Relaxed crystal structures

Pb4MgS5 (R-3m), relaxed in r2SCAN+rVV10:
{"group": "R-3m", "cell": {"a": 4.081, "c": 50.888}, "sites": [["Mg", "3a", 0, 0, 0], ["Pb", "6c", 0, 0, 0.2014], ["Pb", "6c", 0, 0, 0.3958], ["S", "6c", 0, 0, 0.0971], ["S", "6c", 0, 0, 0.3067], ["S", "3b", 0, 0, 0.5]]}

MgSb2S4 (R-3m), relaxed in r2SCAN+rVV10:
{"group": "R-3m", "cell": {"a": 3.848, "c": 37.006}, "sites": [["Mg", "3a", 0, 0, 0], ["Sb", "6c", 0, 0, 0.4224], ["S", "6c", 0, 0, 0.1276], ["S", "6c", 0, 0, 0.2953]]}

CaMgSn2S4 (R3m), relaxed in r2SCAN+rVV10:
{"group": "R3m", "cell": {"a": 3.961, "c": 39.471}, "sites": [["Mg", "3a", 0, 0, 0], ["Ca", "3a", 0, 0, 0.7445], ["Sn", "3a", 0, 0, 0.2527], ["Sn", "3a", 0, 0, 0.4981], ["S", "3a", 0, 0, 0.1198], ["S", "3a", 0, 0, 0.3693], ["S", "3a", 0, 0, 0.6315], ["S", "3a", 0, 0, 0.8756]]}

MgSb2Se2S2 (R-3m), relaxed in r2SCAN+rVV10:
{"group": "R-3m", "cell": {"a": 3.912, "c": 37.903}, "sites": [["Mg", "3a", 0, 0, 0], ["Sb", "6c", 0, 0, 0.4191], ["Se", "6c", 0, 0, 0.1274], ["S", "6c", 0, 0, 0.2966]]}

MgSb2Se2S2 (P63mc), relaxed in r2SCAN+rVV10:
{"group": "P6_3mc", "cell": {"a": 3.909, "c": 25.351}, "sites": [["Mg", "2b", "1/3", "2/3", 0], ["Sb", "2a", 0, 0, 0.1284], ["Sb", "2b", "1/3", "2/3", 0.3715], ["Se", "2b", "1/3", "2/3", 0.1907], ["Se", "2b", "1/3", "2/3", 0.8092], ["S", "2b", "1/3", "2/3", 0.5548], ["S", "2a", 0, 0, 0.9451]]}

Pb4MgS5 (C2/m), relaxed in r2SCAN+rVV10:
{"group": "C2/m", "cell": {"a": 13.68, "b": 4.086, "c": 10.129, "beta": 119.88}, "sites": [["Mg", "2a", 0, 0, 0], ["Pb", "4i", 0.2016, 0, 0.8073], ["Pb", "4i", 0.4005, 0, 0.6086], ["S", "4i", 0.1859, 0, 0.2678], ["S", "4i", 0.4172, 0, 0.0933], ["S", "2c", 0, 0, 0.5]]}

Pb4MgS5 (I4/m), relaxed in r2SCAN:
{"group": "I4/m", "cell": {"a": 9.227, "c": 5.889}, "sites": [["Mg", "2a", 0, 0, 0], ["Pb", "8h", 0.2033, 0.3966, 0], ["S", "8h", 0.2676, 0.0978, 0], ["S", "2b", 0, 0, 0.5]]}

Pb4MgSeS4 (I4/m), relaxed in r2SCAN:
{"group": "I4/m", "cell": {"a": 9.318, "c": 5.907}, "sites": [["Pb", "8h", 0.1975, 0.3921, 0], ["Mg", "2a", 0, 0, 0], ["Se", "2b", 0, 0, 0.5], ["S", "8h", 0.1002, 0.7338, 0]]}

Pb4MgSeS4 (I4/m), relaxed in r2SCAN+rVV10:
{"group": "I4/m", "cell": {"a": 9.261, "c": 5.872}, "sites": [["Pb", "8h", 0.1963, 0.3942, 0], ["Mg", "2a", 0, 0, 0], ["Se", "2b", 0, 0, 0.5], ["S", "8h", 0.267, 0.1005, 0]]}

Pb3MgS4 (I-43m), relaxed in r2SCAN:
{"group": "I-43m", "cell": {"a": 11.622}, "sites": [["Mg", "8c", 0.1222, 0.1222, 0.1222], ["Pb", "24g", 0.3753, 0.3753, 0.1303], ["S", "8c", 0.3867, 0.3867, 0.3867], ["S", "24g", 0.1246, 0.1246, 0.3537]]}

Pb3MgSeS3 (I-43m), relaxed in r2SCAN+rVV10:
{"group": "I-43m", "cell": {"a": 11.67}, "sites": [["Mg", "8c", 0.1306, 0.1306, 0.1306], ["Pb", "24g", 0.3744, 0.3744, 0.1273], ["Se", "8c", 0.3853, 0.3853, 0.3853], ["S", "24g", 0.1261, 0.1261, 0.355]]}

Pb25Mg7Se8S24 (R3m), relaxed in r2SCAN+rVV10:
{"group": "R3m", "cell": {"a": 16.552, "c": 20.326}, "sites": [["Pb", "3a", 0, 0, 0.131], ["Mg", "3a", 0, 0, 0.6348], ["Mg", "9b", 0.9121, 0.0879, 0.9585], ["Mg", "9b", 0.9124, 0.0876, 0.46], ["Se", "3a", 0, 0, 0.8877], ["Se", "3a", 0, 0, 0.3889], ["Se", "9b", 0.0795, 0.9205, 0.0372], ["Se", "9b", 0.0766, 0.9234, 0.542], ["S", "9b", 0.9169, 0.0831, 0.2127], ["S", "9b", 0.9237, 0.0763, 0.7057], ["S", "9b", 0.8396, 0.1604, 0.0371], ["S", "9b", 0.8394, 0.1606, 0.5375], ["S", "18c", 0.2452, 0.2376, 0.8841], ["S", "18c", 0.2438, 0.2366, 0.3857], ["Pb", "9b", 0.0829, 0.9171, 0.2975], ["Pb", "9b", 0.0822, 0.9178, 0.7952], ["Pb", "9b", 0.8326, 0.1674, 0.7962], ["Pb", "9b", 0.8339, 0.1661, 0.2948], ["Pb", "18c", 0.4169, 0.0853, 0.9606], ["Pb", "18c", 0.4153, 0.0839, 0.4605]]}

Pb4MgSeS4 (C2/m), relaxed in r2SCAN+rVV10:
{"group": "C2/m", "cell": {"a": 13.732, "b": 4.114, "c": 10.252, "beta": 119.88}, "sites": [["Mg", "2a", 0, 0, 0], ["Pb", "4i", 0.203, 0, 0.8127], ["Pb", "4i", 0.397, 0, 0.615], ["S", "4i", 0.1862, 0, 0.2605], ["S", "4i", 0.4204, 0, 0.0963], ["Se", "2c", 0, 0, 0.5]]}

Pb4MgSeS4 (P3m1), relaxed in r2SCAN+rVV10:
{"group": "P3m1", "cell": {"a": 4.154, "c": 17.884}, "sites": [["S", "1a", 0, 0, 0], ["Mg", "1b", "1/3", "2/3", 0.0479], ["S", "1b", "1/3", "2/3", 0.182], ["Pb", "1c", "2/3", "1/3", 0.2618], ["S", "1a", 0, 0, 0.3789], ["Pb", "1b", "1/3", "2/3", 0.4618], ["Se", "1c", "2/3", "1/3", 0.584], ["Pb", "1a", 0, 0, 0.6755], ["S", "1b", "1/3", "2/3", 0.7923], ["Pb", "1c", "2/3", "1/3", 0.8755]]}
